Relaxed structures: Pnma BaCl2(001) on P4mm BaTiO3(100)

3 cells of BaCl2(001) on 7 of BaTiO3(100), with [1-10] along [012]; the film is strained by +3.3% and −1.5% in the plane and −0.7% along its normal. The learned potential PET-MAD placed the film on the substrate, for up to three pairs of terminations. DFT then relaxed up to 6 Å on each side of the interface, with the rest of the substrate held and the rest of the film rigid, and the same atoms of each slab alone.

The interface (59 Ba, 48 Cl, 105 O and 35 Ti atoms), relaxed in r2SCAN+rVV10:
247
Lattice="3.9762 8.0758 0 -11.9285 4.0379 0 0 0 50.4" pbc="T T F"
O -1.995 1.968 6.622
O -9.947 6.006 6.622
O -5.971 6.006 6.622
O -1.995 6.006 6.622
O 1.981 6.006 6.622
O -5.971 10.044 6.622
O -1.995 10.044 6.622
Ba 0.01 0.02 6.667
Ba -7.943 4.058 6.667
Ba -3.967 4.058 6.667
Ba 0.01 4.058 6.667
Ba -7.943 8.096 6.667
Ba -3.967 8.096 6.667
Ba 0.01 8.096 6.667
O -3.985 1.98 8.533
O -0.008 1.98 8.533
Ti -5.949 2.074 8.515
Ti -1.972 2.074 8.515
O -9.943 3.969 8.525
O -5.966 3.969 8.525
O -1.99 3.969 8.525
O -7.961 6.018 8.533
O -3.985 6.018 8.533
O -0.008 6.018 8.533
Ti -9.925 6.112 8.515
Ti -5.949 6.112 8.515
Ti -1.972 6.112 8.515
Ti 2.004 6.112 8.515
O -9.943 8.007 8.525
O -5.966 8.007 8.525
O -1.99 8.007 8.525
O 1.986 8.007 8.525
O -7.961 10.056 8.533
O -3.985 10.056 8.533
Ti -5.949 10.15 8.515
Ba 0.004 0.014 10.572
O -1.99 1.973 10.562
Ba -7.949 4.052 10.572
Ba -3.973 4.052 10.572
Ba 0.004 4.052 10.572
O -9.943 6.01 10.562
O -5.966 6.01 10.562
O -1.99 6.01 10.562
O 1.986 6.01 10.562
Ba -7.949 8.089 10.572
Ba -3.973 8.089 10.572
Ba 0.004 8.09 10.572
O -5.966 10.048 10.562
O -1.99 10.048 10.562
O -3.976 1.974 12.533
O 0 1.974 12.533
Ti -5.964 2.087 12.533
Ti -1.988 2.087 12.533
O -9.94 3.953 12.533
O -5.964 3.953 12.533
O -1.988 3.953 12.533
O -7.952 6.012 12.533
O -3.976 6.012 12.533
O 0 6.012 12.533
Ti -9.94 6.125 12.533
Ti -5.964 6.125 12.533
Ti -1.988 6.125 12.533
Ti 1.988 6.125 12.533
O -9.94 7.991 12.533
O -5.964 7.991 12.533
O -1.988 7.991 12.533
O 1.988 7.991 12.533
O -7.952 10.05 12.533
O -3.976 10.05 12.533
Ti -5.964 10.163 12.533
Ba 0 0.013 14.521
O -1.988 1.974 14.521
Ba -7.952 4.051 14.521
Ba -3.976 4.051 14.521
Ba 0 4.051 14.521
O -9.94 6.012 14.521
O -5.964 6.012 14.521
O -1.988 6.012 14.521
O 1.988 6.012 14.521
Ba -7.952 8.088 14.521
Ba -3.976 8.088 14.521
Ba 0 8.088 14.521
O -5.964 10.05 14.521
O -1.988 10.05 14.521
O -3.976 1.974 16.509
O 0 1.974 16.509
Ti -5.964 2.087 16.509
Ti -1.988 2.087 16.509
O -9.94 3.953 16.509
O -5.964 3.953 16.509
O -1.988 3.953 16.509
O -7.952 6.012 16.509
O -3.976 6.012 16.509
O 0 6.012 16.509
Ti -9.94 6.125 16.509
Ti -5.964 6.125 16.509
Ti -1.988 6.125 16.509
Ti 1.988 6.125 16.509
O -9.94 7.991 16.509
O -5.964 7.991 16.509
O -1.988 7.991 16.509
O 1.988 7.991 16.509
O -7.952 10.05 16.509
O -3.976 10.05 16.509
Ti -5.964 10.163 16.509
Ba 0 0.013 18.497
O -1.988 1.974 18.497
Ba -7.952 4.051 18.497
Ba -3.976 4.051 18.497
Ba 0 4.051 18.497
O -9.94 6.012 18.497
O -5.964 6.012 18.497
O -1.988 6.012 18.497
O 1.988 6.012 18.497
Ba -7.952 8.088 18.497
Ba -3.976 8.088 18.497
Ba 0 8.088 18.497
O -5.964 10.05 18.497
O -1.988 10.05 18.497
Ti -2.052 6.137 20.431
O -3.927 1.97 20.51
O 0.045 1.969 20.475
Ti -6.035 2.101 20.502
Ti -2.043 2.096 20.484
O -9.928 3.938 20.489
O -5.953 3.935 20.487
O -1.967 3.944 20.482
O -7.921 5.998 20.501
O -3.92 6.006 20.462
O 0.039 6.006 20.469
Ti -9.994 6.134 20.476
Ti -6.027 6.128 20.5
Ti 1.925 6.152 20.474
O -9.923 7.977 20.488
O -5.957 7.986 20.482
O -1.97 7.977 20.468
O 2.005 7.99 20.485
O -3.951 10.042 20.478
O -7.914 10.054 20.496
Ti -6.022 10.17 20.461
O -5.877 5.986 22.425
O -1.909 1.978 22.494
Ba -0.023 4.036 22.494
Ba -3.99 4.053 22.527
O -9.952 6.011 22.497
O -1.956 6.014 22.46
O 1.952 6.029 22.463
Ba -7.969 8.096 22.48
Ba -3.991 8.088 22.511
Ba -0.042 8.095 22.503
O -5.933 10.036 22.503
O -2.015 10.018 22.477
Ba 0.02 0.054 22.554
Ba -8.008 4.008 22.553
O -3.936 1.982 24.337
O -5.974 3.918 24.345
O -7.86 6.019 24.253
Ti -2.038 6.15 24.305
O -7.986 10.067 24.34
Ti -2.172 2.04 24.422
O 1.972 4.006 24.431
Ti -6.058 6.097 24.388
Ti 1.935 6.201 24.362
Ti -9.896 6.26 24.422
O -5.873 7.91 24.399
O 2.01 8.007 24.382
Ti -6.121 10.07 24.399
Ti -6.041 2.145 24.451
O -1.893 3.877 24.522
O -3.846 5.997 24.497
O 0.044 5.957 24.513
O -1.959 7.93 24.51
O -9.914 3.751 24.632
O -3.879 9.925 24.611
O 0.244 1.916 24.735
Ba -0.146 4.114 26.483
Ba -3.946 8.129 26.728
Cl -5.901 5.766 26.801
Cl -9.204 6.259 26.784
Cl -6.715 9.274 26.846
Cl -2.068 1.724 26.905
Cl -5.528 1.959 26.987
Ba -11.332 4.13 26.999
Cl 1.982 6.195 27.062
Cl -1.759 6.372 28.041
Cl -4.708 10.943 28.749
Cl 0.626 2.755 29.012
Ba -8.487 8.154 29.182
Ba 0.442 8.27 29.204
Ba -6.006 4.077 29.269
Cl -5.417 7.379 29.833
Cl -3.06 3.32 29.899
Cl 3.59 7.358 29.882
Cl -2.227 9.293 31.011
Cl -8.877 5.385 31.201
Cl 0.233 5.493 31.173
Ba -0.173 2.208 31.715
Ba -2.824 6.246 31.715
Ba -5.475 10.283 31.715
Cl -5.46 4.653 32.166
Cl -8.111 8.691 32.166
Cl 1.167 8.691 32.166
Cl -2.208 3.793 33.446
Cl -4.859 7.831 33.446
Cl -7.51 11.869 33.446
Ba -4.846 2.199 33.892
Ba -7.497 6.237 33.892
Ba 1.78 6.237 33.892
Cl -8.003 3.095 34.419
Cl 1.275 3.095 34.419
Cl -1.376 7.133 34.419
Cl -2.04 1.077 35.869
Cl -4.691 5.115 35.869
Cl -7.342 9.153 35.869
Ba -10.81 4.218 36.396
Ba -1.532 4.218 36.396
Ba -4.183 8.256 36.396
Cl -8.175 5.814 36.842
Cl 1.103 5.814 36.842
Cl -1.548 9.852 36.842
Cl 0.504 2.635 38.121
Cl -2.147 6.673 38.121
Cl -4.797 10.711 38.121
Ba -6.141 4.231 38.571
Ba -8.791 8.268 38.571
Ba 0.486 8.268 38.571
Cl -3 3.345 39.108
Cl -5.651 7.383 39.108
Cl 3.627 7.383 39.108
Cl -8.953 5.346 40.509
Cl 0.325 5.346 40.509
Cl -2.326 9.384 40.509
Ba -0.127 2.209 41.206
Ba -2.778 6.247 41.206
Ba -5.429 10.284 41.206
Cl -5.398 4.692 41.475
Cl -8.049 8.73 41.475
Cl 1.229 8.73 41.475
Cl -2.224 3.761 43.01
Cl -4.875 7.799 43.01
Cl -7.526 11.837 43.01
Ba -4.869 2.172 43.057
Ba -7.52 6.21 43.057
Ba 1.758 6.21 43.057
Cl -7.663 3.256 43.759
Cl -10.314 7.294 43.759
Cl -1.036 7.294 43.759

The strained slab of Pnma BaCl2(001) alone (24 Ba and 48 Cl atoms), relaxed in r2SCAN+rVV10:
72
Lattice="3.9762 8.0758 0 -11.9285 4.0379 0 0 0 30.72" pbc="T T F"
Cl -1.689 1.228 6.746
Cl -4.341 5.266 6.742
Cl -6.995 9.305 6.739
Ba -10.84 4.184 7.449
Ba -4.212 8.219 7.448
Ba -1.559 4.184 7.452
Cl -8.192 5.773 7.489
Cl 1.088 5.777 7.491
Cl -1.564 9.814 7.493
Cl 0.567 2.671 9.034
Cl -2.085 6.711 9.033
Cl -4.739 10.745 9.032
Ba -6.097 4.222 9.296
Ba -8.741 8.262 9.289
Ba 0.534 8.262 9.294
Cl -2.994 3.318 9.999
Cl -5.645 7.357 9.995
Cl -8.293 11.395 9.998
Cl -8.972 5.359 11.398
Cl 0.299 5.362 11.402
Cl -2.349 9.4 11.4
Ba -0.178 2.211 11.937
Ba -2.829 6.249 11.937
Ba -5.48 10.287 11.937
Cl -5.465 4.656 12.388
Cl -8.116 8.694 12.388
Cl 1.162 8.694 12.388
Cl -2.213 3.796 13.668
Cl -4.864 7.834 13.668
Cl -7.514 11.872 13.668
Ba -4.851 2.203 14.114
Ba -7.502 6.24 14.114
Ba 1.776 6.241 14.114
Cl -8.008 3.099 14.64
Cl 1.27 3.099 14.64
Cl -1.381 7.137 14.64
Cl -2.045 1.081 16.091
Cl -4.696 5.118 16.091
Cl -7.346 9.156 16.091
Ba -10.815 4.222 16.617
Ba -1.537 4.222 16.617
Ba -4.188 8.26 16.617
Cl -8.18 5.817 17.064
Cl 1.098 5.818 17.064
Cl -1.552 9.855 17.064
Cl 0.5 2.639 18.343
Cl -2.151 6.676 18.343
Cl -4.802 10.714 18.343
Ba -6.145 4.234 18.793
Ba -8.796 8.272 18.793
Ba 0.482 8.272 18.793
Cl -3.005 3.349 19.33
Cl -5.655 7.387 19.33
Cl 3.622 7.387 19.33
Cl -8.958 5.35 20.73
Cl 0.32 5.35 20.73
Cl -2.331 9.388 20.73
Ba -0.132 2.212 21.428
Ba -2.783 6.25 21.428
Ba -5.434 10.288 21.428
Cl -5.402 4.696 21.697
Cl -8.053 8.734 21.697
Cl 1.224 8.734 21.697
Cl -2.229 3.765 23.232
Cl -4.88 7.803 23.232
Cl -7.531 11.841 23.232
Ba -4.874 2.176 23.279
Ba -7.524 6.214 23.279
Ba 1.753 6.214 23.279
Cl -7.668 3.26 23.98
Cl -10.319 7.297 23.98
Cl -1.041 7.297 23.98

The interface (59 Ba, 48 Cl, 105 O and 35 Ti atoms), relaxed in r2SCAN+rVV10:
247
Lattice="3.9762 8.0758 0 -11.9285 4.0379 0 0 0 51.2" pbc="T T F"
O -3.88 1.929 6.817
O 0.096 1.929 6.817
O -9.893 3.887 6.839
O -5.917 3.887 6.839
O -1.941 3.887 6.839
O -7.856 5.967 6.817
O -3.88 5.967 6.817
O 0.096 5.967 6.817
O -9.893 7.925 6.839
O -5.917 7.925 6.839
O -1.941 7.925 6.839
O 2.035 7.925 6.839
O -7.856 10.005 6.817
O -3.88 10.005 6.817
Ti -6.04 2.096 6.949
Ti -2.064 2.096 6.949
Ti -10.016 6.134 6.949
Ti -6.04 6.134 6.949
Ti -2.064 6.134 6.949
Ti 1.912 6.134 6.949
Ti -6.04 10.172 6.949
Ba -0.019 0.009 8.75
Ba -7.971 4.047 8.75
Ba -3.995 4.047 8.75
Ba -0.019 4.047 8.75
Ba -7.971 8.085 8.75
Ba -3.995 8.085 8.75
Ba -0.019 8.085 8.75
O -1.965 1.966 8.829
O -9.918 6.004 8.829
O -5.942 6.004 8.829
O -1.965 6.004 8.829
O 2.011 6.004 8.829
O -5.942 10.042 8.829
O -1.965 10.042 8.829
O -3.928 1.962 10.817
O 0.048 1.962 10.817
Ti -6.033 2.101 10.835
Ti -2.057 2.101 10.835
O -9.921 3.935 10.819
O -5.945 3.935 10.819
O -1.969 3.935 10.819
O -7.904 6 10.817
O -3.928 6 10.817
O 0.048 6 10.817
Ti -10.009 6.139 10.835
Ti -6.033 6.139 10.835
Ti -2.057 6.139 10.835
Ti 1.919 6.139 10.835
O -9.921 7.973 10.819
O -5.945 7.973 10.819
O -1.969 7.973 10.819
O 2.007 7.973 10.819
O -7.904 10.038 10.817
O -3.928 10.038 10.817
Ti -6.033 10.177 10.835
Ba 0 0.013 12.803
O -1.988 1.974 12.803
Ba -7.952 4.051 12.803
Ba -3.976 4.051 12.803
Ba 0 4.051 12.803
O -9.94 6.012 12.803
O -5.964 6.012 12.803
O -1.988 6.012 12.803
O 1.988 6.012 12.803
Ba -7.952 8.088 12.803
Ba -3.976 8.088 12.803
Ba 0 8.088 12.803
O -5.964 10.05 12.803
O -1.988 10.05 12.803
O -3.976 1.974 14.791
O 0 1.974 14.791
Ti -5.964 2.087 14.791
Ti -1.988 2.087 14.791
O -9.94 3.953 14.791
O -5.964 3.953 14.791
O -1.988 3.953 14.791
O -7.952 6.012 14.791
O -3.976 6.012 14.791
O 0 6.012 14.791
Ti -9.94 6.125 14.791
Ti -5.964 6.125 14.791
Ti -1.988 6.125 14.791
Ti 1.988 6.125 14.791
O -9.94 7.991 14.791
O -5.964 7.991 14.791
O -1.988 7.991 14.791
O 1.988 7.991 14.791
O -7.952 10.05 14.791
O -3.976 10.05 14.791
Ti -5.964 10.163 14.791
Ba 0 0.013 16.779
O -1.988 1.974 16.779
Ba -7.952 4.051 16.779
Ba -3.976 4.051 16.779
Ba 0 4.051 16.779
O -9.94 6.012 16.779
O -5.964 6.012 16.779
O -1.988 6.012 16.779
O 1.988 6.012 16.779
Ba -7.952 8.088 16.779
Ba -3.976 8.088 16.779
Ba 0 8.088 16.779
O -5.964 10.05 16.779
O -1.988 10.05 16.779
O -3.976 1.974 18.767
O 0 1.974 18.767
Ti -5.964 2.087 18.767
Ti -1.988 2.087 18.767
O -9.94 3.953 18.767
O -5.964 3.953 18.767
O -1.988 3.953 18.767
O -7.952 6.012 18.767
O -3.976 6.012 18.767
O 0 6.012 18.767
Ti -9.94 6.125 18.767
Ti -5.964 6.125 18.767
Ti -1.988 6.125 18.767
Ti 1.988 6.125 18.767
O -9.94 7.991 18.767
O -5.964 7.991 18.767
O -1.988 7.991 18.767
O 1.988 7.991 18.767
O -7.952 10.05 18.767
O -3.976 10.05 18.767
Ti -5.964 10.163 18.767
O -1.976 1.981 20.726
Ba -7.942 4.033 20.729
Ba -3.992 4.048 20.746
Ba -0.009 4.057 20.725
O -5.965 6 20.732
O 1.989 5.985 20.726
Ba -7.933 8.101 20.742
Ba -3.983 8.098 20.73
Ba 0 8.099 20.734
Ba 3.962 8.07 20.738
O -1.98 10.044 20.734
O -5.965 10.068 20.729
O -9.937 6.016 20.788
O -1.99 6.02 20.785
Ti -9.964 6.107 22.7
O -5.969 8.001 22.737
O 1.976 7.991 22.725
O -3.96 10.078 22.704
O -3.983 1.996 22.764
O 0.046 1.985 22.774
Ti -5.996 2.1 22.812
Ti -2.033 2.09 22.776
O -9.938 4.007 22.82
O -5.965 3.971 22.769
O -1.987 3.994 22.791
O -7.98 6.004 22.802
O -3.939 6.006 22.811
O -0.013 6.006 22.754
Ti -5.979 6.107 22.797
Ti -1.973 6.111 22.752
Ti 1.988 6.111 22.791
O -9.921 7.972 22.78
O -1.971 7.983 22.787
O -7.935 10.069 22.775
Ti -5.966 10.162 22.805
O -1.978 1.918 24.585
Ba -0.007 4.03 24.589
Ba -7.982 4.129 24.646
O -5.982 5.991 24.632
O 1.968 5.986 24.636
Ba -3.983 8.046 24.568
O -5.856 10.021 24.642
Ba -7.926 8.11 24.719
Ba 0.046 8.134 24.652
Ba 3.912 8.076 24.688
O -2.058 10.05 24.706
Ba -3.984 4.066 24.774
O -1.892 6.054 24.919
O -9.984 6.067 25.059
Cl -1.504 3.165 27.345
Cl -4.264 7.241 27.513
Cl -6.765 11.273 27.48
Ba -10.408 6.242 27.63
Ba -1.409 6.155 27.597
Cl 1.319 7.829 27.739
Cl -5.235 3.783 27.87
Ba -3.879 10.208 27.947
Cl -7.812 7.875 27.965
Cl 0.805 4.711 29.335
Cl -8.413 4.701 29.394
Cl -1.739 8.666 29.395
Ba -3.135 2.172 29.758
Ba -8.579 10.324 29.786
Ba -5.858 6.203 29.86
Cl -0.059 1.314 30.38
Cl -2.737 5.32 30.385
Cl -5.323 9.384 30.494
Cl -6.036 3.32 31.762
Cl -8.675 7.359 31.783
Cl 0.63 7.357 31.777
Ba -9.17 4.206 32.317
Ba 0.108 4.206 32.317
Ba -2.543 8.244 32.317
Cl -2.528 2.613 32.768
Cl -5.179 6.651 32.768
Cl -7.83 10.689 32.768
Cl 0.724 1.753 34.048
Cl -1.927 5.791 34.048
Cl -4.577 9.829 34.048
Ba -4.565 4.197 34.494
Ba -7.216 8.235 34.494
Ba 2.062 8.235 34.494
Cl -7.722 5.094 35.02
Cl 1.556 5.094 35.02
Cl -1.095 9.132 35.02
Cl -1.759 3.075 36.471
Cl -4.41 7.113 36.471
Cl -7.06 11.151 36.471
Ba -10.528 6.217 36.997
Ba -1.251 6.217 36.997
Ba -3.902 10.255 36.997
Cl -5.243 3.774 37.444
Cl -7.893 7.812 37.444
Cl 1.384 7.812 37.444
Cl -8.492 4.633 38.723
Cl 0.786 4.633 38.723
Cl -1.865 8.671 38.723
Ba -3.208 2.191 39.173
Ba -5.859 6.229 39.173
Ba -8.51 10.267 39.173
Cl -0.068 1.305 39.709
Cl -2.719 5.343 39.709
Cl -5.369 9.381 39.709
Cl -6.021 3.307 41.11
Cl -8.672 7.344 41.11
Cl 0.606 7.344 41.11
Ba -9.124 4.207 41.808
Ba 0.154 4.207 41.808
Ba -2.497 8.245 41.808
Cl -2.466 2.652 42.077
Cl -5.116 6.69 42.077
Cl -7.767 10.728 42.077
Cl 0.708 1.722 43.612
Cl -1.943 5.76 43.612
Cl -4.594 9.797 43.612
Ba -4.588 4.17 43.658
Ba -7.238 8.208 43.658
Ba 2.039 8.208 43.658
Cl -7.382 5.254 44.36
Cl 1.896 5.254 44.36
Cl -0.755 9.292 44.36
